Relaxed surfaces of Ga33O47 (Pm)

Miller indices refer to the conventional cell with roughly a = 5.8 Å, b = 3.0 Å, c = 49.6 Å, beta = 89.4°. A slab's termination, or an adsorbate's site, needn't be the most stable one. Unless it was free, the lattice is the bulk crystal's, which may come from another functional.

A (013) slab (132 Ga and 188 O atoms), relaxed in r2SCAN with the first 141 atoms held:
320
Lattice="5.7947 0 0 0.6772 50.3804 0 0 0 27.6876" pbc="T T F"
Ga 5.705 12.738 11.26
O 5.686 38.043 11.281
O 2.884 38.121 11.295
O 2.664 21.853 11.392
O 5.851 21.965 11.412
Ga 1.292 30.081 11.361
O 2.705 5.586 11.489
O 5.834 5.674 11.505
Ga 2.818 14.848 11.647
Ga 5.823 39.952 11.632
O 1.31 48.026 11.572
O 4.435 48.225 11.609
Ga 4.262 6.617 11.678
O 4.231 31.9 11.695
O 1.428 31.979 11.71
O 1.21 15.708 11.805
O 4.396 15.821 11.826
Ga 5.631 23.94 11.775
Ga 2.843 49.081 11.766
Ga 4.367 33.809 12.046
O 5.607 41.912 11.992
O 2.994 42.024 12.012
Ga 1.372 8.677 12.056
O 2.776 25.759 12.109
O 5.768 25.838 12.124
O 5.562 9.549 12.217
O 2.943 9.669 12.238
Ga 4.175 17.798 12.189
Ga 1.39 42.899 12.173
Ga 5.761 2.258 12.42
O 4.151 35.771 12.406
O 1.538 35.876 12.425
O 1.321 19.617 12.523
O 4.313 19.695 12.538
Ga 2.911 27.668 12.46
O 4.023 3.074 12.569
O 1.517 3.471 12.642
Ga 2.715 11.65 12.602
Ga 5.73 36.754 12.587
Ga 4.308 45.01 12.561
O 2.693 45.852 12.715
O 5.861 46.021 12.746
O 2.695 29.63 12.82
O 5.878 29.734 12.839
O 5.66 13.475 12.938
Ga 1.456 21.526 12.874
Ga 1.232 5.458 13.007
O 2.859 13.548 12.951
Ga 4.275 30.612 13.001
Ga 2.843 38.869 12.975
O 1.235 39.729 13.133
Ga 5.669 48.002 13.11
O 1.24 23.488 13.234
O 4.421 39.843 13.154
Ga 5.797 15.386 13.289
O 4.422 23.592 13.254
O 4.211 7.341 13.353
O 1.404 7.363 13.357
Ga 2.819 24.471 13.415
Ga 1.387 32.728 13.389
O 5.574 33.588 13.547
Ga 4.203 41.818 13.517
O 2.616 49.856 13.451
Ga 6.439 50.369 13.545
O 5.58 17.346 13.649
O 2.967 33.7 13.568
Ga 4.352 9.252 13.704
O 2.967 17.45 13.668
Ga 1.364 18.329 13.829
Ga 5.727 26.587 13.804
Ga 2.747 35.675 13.931
O 1.337 43.641 13.851
O 4.35 43.713 13.865
O 4.119 27.447 13.962
O 1.512 27.558 13.982
Ga 2.899 3.149 14.125
O 4.128 11.199 14.062
O 1.511 11.306 14.081
Ga 5.705 12.19 14.244
Ga 4.272 20.445 14.218
Ga 1.491 45.546 14.201
Ga 1.292 29.533 14.345
O 5.686 37.495 14.265
O 2.884 37.573 14.279
O 2.664 21.305 14.376
O 5.851 21.417 14.396
O 2.705 5.038 14.473
O 5.834 5.126 14.489
Ga 2.818 14.3 14.631
Ga 5.823 39.404 14.615
O 1.31 47.478 14.556
O 4.435 47.677 14.593
Ga 4.262 6.069 14.662
O 1.428 31.431 14.693
O 4.231 31.352 14.679
Ga 2.843 48.533 14.75
O 1.21 15.16 14.789
O 4.396 15.273 14.81
Ga 5.631 23.392 14.759
Ga 1.372 8.129 15.04
Ga 4.367 33.261 15.03
O 5.607 41.364 14.976
O 2.994 41.476 14.996
O 2.776 25.211 15.093
O 5.768 25.29 15.108
O 5.562 9.001 15.2
O 2.943 9.121 15.222
Ga 4.175 17.25 15.173
Ga 1.39 42.351 15.157
Ga 5.761 1.71 15.403
Ga 2.911 27.12 15.444
O 4.151 35.223 15.39
O 1.538 35.328 15.409
O 1.321 19.069 15.507
O 4.313 19.147 15.522
Ga 4.308 44.462 15.545
O 4.023 2.526 15.553
O 1.517 2.923 15.626
Ga 2.715 11.102 15.586
Ga 5.73 36.206 15.57
O 2.693 45.304 15.699
O 5.861 45.473 15.73
O 2.695 29.082 15.804
O 5.878 29.186 15.823
O 5.66 12.927 15.921
O 2.859 13 15.935
Ga 1.456 20.978 15.858
Ga 1.232 4.91 15.991
Ga 4.275 30.064 15.985
Ga 2.843 38.321 15.959
O 1.235 39.181 16.117
O 4.421 39.295 16.138
Ga 5.669 47.454 16.094
O 1.24 22.94 16.218
O 4.422 23.044 16.237
O 1.404 6.815 16.341
O 4.211 6.793 16.337
Ga 5.797 14.838 16.272
Ga 2.819 23.923 16.399
Ga 1.387 32.18 16.373
O 2.616 49.308 16.435
O 4.666 14.655 7.255
Ga 5.541 16.279 7.646
O 5.629 18.163 7.6
O 3.019 18.572 7.634
O 3.416 8.545 7.695
Ga 4.442 10.137 8.033
O 1.793 13.114 8.027
Ga 1.381 18.967 8.022
Ga 2.9 4.063 8.107
O 0.371 9.74 8.203
O 4.44 12.004 8.185
Ga 5.743 13.321 8.18
Ga 2.903 14.897 8.406
O 2.599 22.437 8.355
O 5.758 22.768 8.378
O 5.838 6.366 8.482
O 1.352 15.955 8.489
Ga 4.219 7.061 8.641
Ga 4.22 21.865 8.552
O 3.805 32.613 8.585
O 4.518 38.776 8.609
O 2.784 5.933 8.748
Ga 1.826 8.881 8.783
Ga 5.543 40.348 8.908
O 5.655 42.216 8.855
O 4.278 16.374 9.041
Ga 5.69 24.518 9.038
O 5.754 26.293 9.018
O 3.025 42.524 8.975
Ga 4.117 18.359 9.126
O 2.812 26.507 9.088
Ga 3.956 34.255 9.278
O 1.293 36.775 9.288
Ga 1.399 43.019 9.318
O 3.029 10.291 9.403
O 3.963 36.112 9.433
Ga 2.757 12.22 9.542
O 1.263 20.138 9.452
O 4.361 20.301 9.507
Ga 5.398 37.28 9.559
O 2.603 46.365 9.636
O 4.094 3.474 9.721
Ga 2.952 28.181 9.706
O 6.112 31.09 9.741
Ga 0.439 0.364 9.766
Ga 5.765 2.724 9.776
O 1.433 3.903 9.793
Ga 1.493 22.081 9.804
O 2.934 30.01 9.784
Ga 4.256 31.323 9.821
O 5.791 46.68 9.767
Ga 1.194 6 9.88
O 5.732 14.02 9.943
Ga 2.996 39.232 9.857
O 1.3 40.028 9.879
Ga 4.232 45.852 9.85
O 3.07 14.037 10.032
Ga 1.048 32.882 10.209
Ga 5.755 48.566 10.233
O 1.488 7.948 10.347
O 1.29 24.049 10.29
O 4.346 24.119 10.316
Ga 2.821 25.184 10.324
O 4.282 7.939 10.367
Ga 5.725 15.872 10.376
O 2.441 34.207 10.394
O 4.346 40.485 10.378
O 5.415 34.034 10.473
Ga 4.121 42.431 10.482
O 2.724 50.353 10.491
O 5.635 17.868 10.614
O 2.991 18.109 10.69
Ga 5.743 27.022 10.677
Ga 2.378 36.233 10.702
O 1.289 44.125 10.785
O 4.376 44.295 10.844
Ga 4.23 9.74 10.878
Ga 1.358 18.916 10.855
O 1.436 28.169 10.974
Ga 2.894 3.725 11.139
O 4.196 11.693 11.125
O 1.536 11.882 11.059
O 4.225 27.983 11.082
Ga 1.475 46.099 11.101
Ga 4.27 20.977 11.245
Ga 4.216 41.242 16.436
O 2.899 33.21 16.515
O 5.653 16.757 16.647
O 2.864 16.928 16.554
O 5.551 33.033 16.578
Ga 0.672 49.885 16.645
Ga 4.49 8.626 16.771
Ga 5.702 25.992 16.776
Ga 2.872 35.18 16.751
O 4.353 43.158 16.849
O 1.363 43.076 16.865
O 4.389 10.546 16.962
Ga 1.348 17.892 16.952
O 4.074 26.815 16.962
O 1.429 27.038 17.016
Ga 1.547 44.922 17.15
Ga 3.208 2.67 17.246
O 2.964 4.533 17.242
Ga 1.399 29.037 17.221
O 1.502 11.064 17.325
Ga 4.264 19.731 17.303
O 2.739 20.794 17.319
O 5.795 20.862 17.346
O 5.596 36.914 17.317
O 2.821 36.988 17.287
Ga 5.706 12.114 17.543
O 4.361 47.145 17.533
O 3.982 30.851 17.612
O 0.106 4.882 17.737
Ga 2.84 13.626 17.73
O 1.297 30.878 17.688
Ga 5.917 38.815 17.701
O 1.23 46.839 17.655
Ga 2.747 48.001 17.74
O 4.178 14.92 17.828
Ga 5.586 22.823 17.831
O 2.952 40.93 17.85
Ga 4.328 5.953 17.944
O 1.013 13.89 17.915
Ga 4.148 16.75 17.918
O 5.646 40.812 17.886
Ga 1.509 7.487 18.115
O 2.701 24.603 18.127
Ga 4.312 32.676 18.066
O 2.854 8.782 18.212
O 5.795 24.77 18.179
O 4.027 34.604 18.241
Ga 1.393 41.777 18.248
Ga 0.258 1.364 18.343
O 5.468 7.718 18.334
Ga 3.041 10.632 18.264
O 4.42 2.109 18.454
Ga 2.904 26.547 18.513
O 1.681 2.648 18.586
O 4.278 18.417 18.55
O 1.336 18.614 18.616
Ga 1.396 20.389 18.596
O 2.716 28.542 18.609
Ga 4.326 43.629 18.637
Ga 1.681 4.516 18.654
O 3.897 12.289 18.659
O 2.856 44.83 18.718
O 5.887 44.751 18.759
Ga 5.218 35.977 18.885
Ga 5.545 46.598 18.871
Ga 2.846 37.81 19.041
O 2.547 6.15 19.078
Ga 2.856 23.045 19.092
O 1.279 38.617 19.133
O 4.349 38.897 19.149
Ga 4.226 40.724 19.216
O 1.321 22.138 19.262
O 4.479 22.479 19.283
Ga 4.076 30.045 19.288
O 5.584 28.995 19.366
O 2.568 32.901 19.429
Ga 1.264 31.584 19.452
Ga 5.633 25.929 19.615
O 5.234 31.865 19.602
Ga 2.597 34.741 19.615
O 0.899 35.255 19.554
O 2.469 48.269 19.564
O 4.301 42.375 19.92
O 1.387 42.458 19.915
O 3.992 26.302 20.007
O 1.384 26.747 20.014
Ga 1.448 28.637 20.009
O 3.634 36.326 19.964
Ga 1.545 44.198 20.035
O 2.356 30.27 20.382
Ga 3.044 46.645 20.373
Ga 1.778 49.93 20.376
O 4.803 46.887 20.465
O 1.81 45.619 21.116

A (011) slab (132 Ga and 188 O atoms), relaxed in r2SCAN with the first 118 atoms held:
320
Lattice="5.7947 0 0 0.6772 49.6443 0 0 0 26.0572" pbc="T T F"
Ga 5.823 38.875 10.846
Ga 2.818 14.141 10.851
O 1.21 15.014 10.905
O 4.396 15.129 10.912
Ga 4.175 17.135 11.034
O 5.607 40.865 10.968
O 2.994 40.978 10.975
Ga 1.39 41.867 11.029
O 1.321 18.981 11.148
O 4.313 19.061 11.152
Ga 4.308 44.009 11.16
O 2.693 44.863 11.212
O 5.861 45.035 11.223
Ga 1.456 20.919 11.266
Ga 5.669 47.046 11.346
O 1.24 22.909 11.388
O 4.422 23.015 11.395
Ga 2.819 23.907 11.449
O 2.616 48.926 11.461
Ga 6.439 49.447 11.493
Ga 5.727 26.054 11.581
O 4.119 26.927 11.634
O 1.512 27.04 11.641
Ga 2.899 3.01 11.689
O 2.705 4.928 11.807
O 5.834 5.016 11.812
Ga 1.292 29.044 11.764
Ga 4.262 5.974 11.871
O 4.231 30.89 11.877
O 1.428 30.97 11.882
Ga 1.372 8.064 11.999
Ga 4.367 32.828 11.995
O 5.562 8.949 12.053
O 2.943 9.07 12.06
O 4.151 34.819 12.117
O 1.538 34.925 12.124
Ga 2.715 11.081 12.184
Ga 5.73 35.816 12.178
O 5.66 12.933 12.297
O 2.859 13.008 12.302
Ga 2.843 37.963 12.31
Ga 5.797 14.872 12.416
O 1.235 38.835 12.363
O 4.421 38.951 12.37
O 5.58 16.861 12.537
O 2.967 16.967 12.544
Ga 4.203 40.955 12.493
Ga 1.364 17.86 12.599
O 1.337 42.805 12.606
O 4.35 42.878 12.611
Ga 4.272 20.006 12.73
Ga 1.491 44.738 12.725
O 2.664 20.879 12.783
O 5.851 20.993 12.79
O 1.31 46.699 12.845
Ga 5.631 22.997 12.913
O 4.435 46.9 12.857
Ga 2.843 47.769 12.91
O 2.776 24.843 13.026
O 5.768 24.923 13.031
Ga 5.761 1.735 13.131
Ga 2.911 26.78 13.145
O 4.023 2.563 13.182
O 1.517 2.966 13.206
Ga 1.232 4.982 13.33
O 2.695 28.771 13.267
O 5.878 28.877 13.273
Ga 4.275 29.768 13.328
O 1.404 6.916 13.448
O 4.211 6.893 13.447
Ga 1.387 31.916 13.459
O 5.574 32.789 13.513
O 2.967 32.902 13.52
Ga 4.352 8.833 13.566
Ga 2.747 34.906 13.642
O 4.128 10.809 13.687
O 1.511 10.917 13.693
Ga 5.705 11.814 13.748
O 2.884 36.832 13.76
O 5.686 36.753 13.755
Ga 2.818 13.955 13.879
O 1.21 14.828 13.933
O 4.396 14.944 13.94
Ga 5.823 38.69 13.874
O 5.607 40.68 13.996
O 2.994 40.793 14.003
Ga 4.175 16.949 14.063
Ga 1.39 41.682 14.057
O 1.321 18.796 14.176
O 4.313 18.875 14.18
Ga 4.308 43.824 14.188
O 2.693 44.678 14.241
Ga 1.456 20.733 14.294
O 5.861 44.85 14.251
O 1.24 22.724 14.416
O 4.422 22.83 14.423
Ga 5.669 46.86 14.374
Ga 2.819 23.721 14.477
O 2.616 48.741 14.489
Ga 6.439 49.262 14.521
Ga 5.727 25.868 14.609
Ga 2.899 2.825 14.718
O 4.119 26.741 14.662
O 1.512 26.855 14.669
O 2.705 4.742 14.835
O 5.834 4.831 14.84
Ga 1.292 28.859 14.792
Ga 4.262 5.789 14.899
O 4.231 30.705 14.905
O 1.428 30.785 14.91
Ga 1.372 7.879 15.027
Ga 4.367 32.642 15.023
O 5.562 8.764 15.081
O 2.943 8.885 15.089
O 4.151 34.633 15.145
Ga 2.715 10.896 15.212
O 1.538 34.74 15.152
Ga 5.73 35.631 15.206
O 2.73 28.862 7.139
O 5.919 29.236 7.143
O 1.729 25.374 7.222
O 4.204 3.002 7.343
O 1.425 3.485 7.298
O 1.368 7.085 7.337
O 4.225 7.37 7.308
Ga 5.805 2.238 7.351
Ga 2.633 27.011 7.422
O 5.493 33.188 7.384
O 2.862 33.528 7.379
O 4.227 10.948 7.547
Ga 4.284 29.689 7.472
Ga 1.255 5.324 7.603
O 1.59 11.307 7.565
O 2.856 37.101 7.61
O 5.716 37.234 7.613
Ga 1.321 32.658 7.658
Ga 4.292 9.087 7.779
O 1.13 15.213 7.812
O 4.299 15.57 7.786
O 5.714 40.81 7.807
Ga 5.763 11.806 7.902
Ga 2.798 35.342 7.857
O 3.086 41.165 7.885
Ga 1.052 49.535 7.936
O 4.285 19.139 8.015
Ga 5.777 38.955 8.048
Ga 2.762 14.702 8.07
O 1.342 19.324 8.052
O 2.67 45.06 8.117
Ga 4.232 17.382 8.245
O 4.62 23.859 8.202
Ga 1.453 41.642 8.205
O 5.826 45.38 8.189
O 1.457 22.874 8.294
Ga 2.795 24.141 8.305
Ga 5.812 25.748 8.344
O 4.241 26.766 8.287
Ga 4.285 44.506 8.378
Ga 1.472 21.056 8.478
Ga 5.823 47.286 8.466
O 2.76 49.237 8.461
Ga 2.981 3.217 8.649
Ga 4.253 6.271 8.741
Ga 1.226 29.243 8.65
O 4.161 31.022 8.741
Ga 1.367 8.112 8.839
O 1.39 27.265 8.818
O 1.474 31.203 8.775
O 2.746 5.115 8.891
O 5.74 5.187 8.939
Ga 4.373 32.993 8.854
Ga 5.725 36.109 9.037
O 5.64 9.146 9.101
O 2.876 9.24 9.073
Ga 2.701 11.288 9.056
O 4.194 35.005 9.143
O 5.609 13.093 9.207
O 2.91 13.262 9.208
O 1.46 35.071 9.17
Ga 2.846 38.041 9.158
Ga 5.834 15.058 9.307
O 1.32 39.068 9.391
O 4.383 39.129 9.381
Ga 4.17 41.141 9.393
O 5.626 17.057 9.547
Ga 1.366 18.183 9.454
O 1.314 42.938 9.511
O 4.402 43.087 9.544
O 2.889 17.12 9.565
Ga 4.286 20.065 9.576
Ga 1.527 44.917 9.589
O 5.766 21.232 9.729
O 2.76 21.054 9.849
Ga 5.568 23.204 9.812
O 1.373 46.904 9.834
O 4.471 47.144 9.822
Ga 2.887 48.058 9.811
O 2.807 25.026 9.985
O 5.919 25.067 10.052
Ga 5.757 1.914 10.226
O 4.033 2.723 10.221
O 1.51 3.121 10.211
Ga 2.837 26.92 10.196
O 2.754 28.929 10.186
O 5.903 29.184 10.236
Ga 4.27 30.005 10.299
Ga 1.243 5.186 10.373
O 1.408 7.103 10.425
O 4.203 7.09 10.417
Ga 1.383 32.067 10.428
O 5.537 32.882 10.441
O 2.957 33.08 10.452
Ga 4.348 9.004 10.589
O 4.131 10.996 10.617
O 1.54 11.192 10.638
Ga 5.699 12.018 10.727
Ga 2.749 35.084 10.661
O 5.692 36.949 10.712
O 2.881 37.012 10.721
O 2.855 12.817 15.341
O 5.664 12.754 15.337
Ga 2.838 37.746 15.332
Ga 5.795 14.684 15.398
O 1.2 38.558 15.418
O 4.413 38.739 15.421
Ga 4.2 40.76 15.468
O 5.589 16.685 15.603
O 3.006 16.882 15.615
Ga 1.367 17.703 15.63
O 1.324 42.618 15.647
O 4.301 42.682 15.65
Ga 1.456 44.549 15.699
Ga 4.276 19.763 15.758
O 2.642 20.579 15.82
O 1.296 46.485 15.842
O 5.791 20.836 15.869
Ga 5.706 22.848 15.862
O 4.459 46.74 15.913
Ga 2.838 47.527 15.884
Ga 5.752 1.583 16.047
O 2.62 24.7 16.006
O 4.066 2.341 16.091
O 1.457 2.724 16.085
O 5.734 24.741 16.069
Ga 2.968 26.563 16.242
O 5.781 28.707 16.206
O 2.777 28.531 16.328
Ga 1.247 4.775 16.485
O 4.177 6.7 16.505
O 1.427 6.799 16.534
Ga 4.258 29.702 16.479
O 5.65 32.641 16.495
O 2.917 32.706 16.51
Ga 1.381 31.587 16.605
Ga 4.391 8.629 16.674
O 4.166 10.636 16.667
O 1.433 10.704 16.661
Ga 2.705 34.709 16.752
Ga 5.7 11.725 16.902
O 1.292 14.69 16.886
O 4.351 14.759 16.914
O 5.623 36.485 16.854
O 2.921 36.667 16.853
O 2.899 40.535 16.927
Ga 2.821 13.653 17.021
Ga 5.81 38.451 16.99
O 5.614 40.473 16.954
Ga 4.172 16.774 17.203
O 1.364 22.5 17.237
Ga 1.361 41.526 17.172
O 5.749 44.595 17.226
O 1.277 18.565 17.283
O 4.384 18.743 17.315
Ga 4.213 43.502 17.331
O 2.677 44.55 17.259
Ga 1.528 20.527 17.407
Ga 6.425 48.898 17.474
Ga 1.275 28.71 17.578
Ga 5.496 46.535 17.632
O 2.498 48.237 17.593
O 2.706 4.411 17.72
Ga 4.25 5.255 17.657
Ga 2.748 24.031 17.717
Ga 2.794 2.335 17.776
Ga 1.316 8.093 17.839
O 4.31 22.995 17.765
Ga 5.749 25.621 17.752
O 1.29 26.89 17.759
Ga 4.307 32.378 17.815
O 5.831 4.595 17.877
O 3.918 25.891 17.859
Ga 2.771 10.801 18.004
O 1.404 30.44 18.004
O 4.256 30.62 18.043
Ga 5.776 35.05 17.993
O 5.493 8.618 18.17
O 2.848 8.943 18.226
Ga 5.748 14.425 18.2
O 1.613 34.534 18.245
Ga 2.754 37.962 18.155
O 4.238 34.185 18.281
Ga 4.223 40.654 18.282
O 2.835 12.522 18.439
O 5.691 12.666 18.449
Ga 1.43 17.112 18.401
O 1.128 38.451 18.48
O 4.293 38.796 18.532
Ga 1.301 44.152 18.547
Ga 4.265 20.078 18.584
Ga 5.919 22.755 18.633
O 5.683 16.239 18.674
O 3.05 16.572 18.671
O 1.311 42.4 18.749
O 4.247 42.368 18.743
Ga 2.702 46.71 18.651
O 1.024 24.393 18.835
O 2.629 20.526 18.915
O 5.82 20.903 18.918
O 4.335 46.3 19.028
O 1.204 45.889 19.164
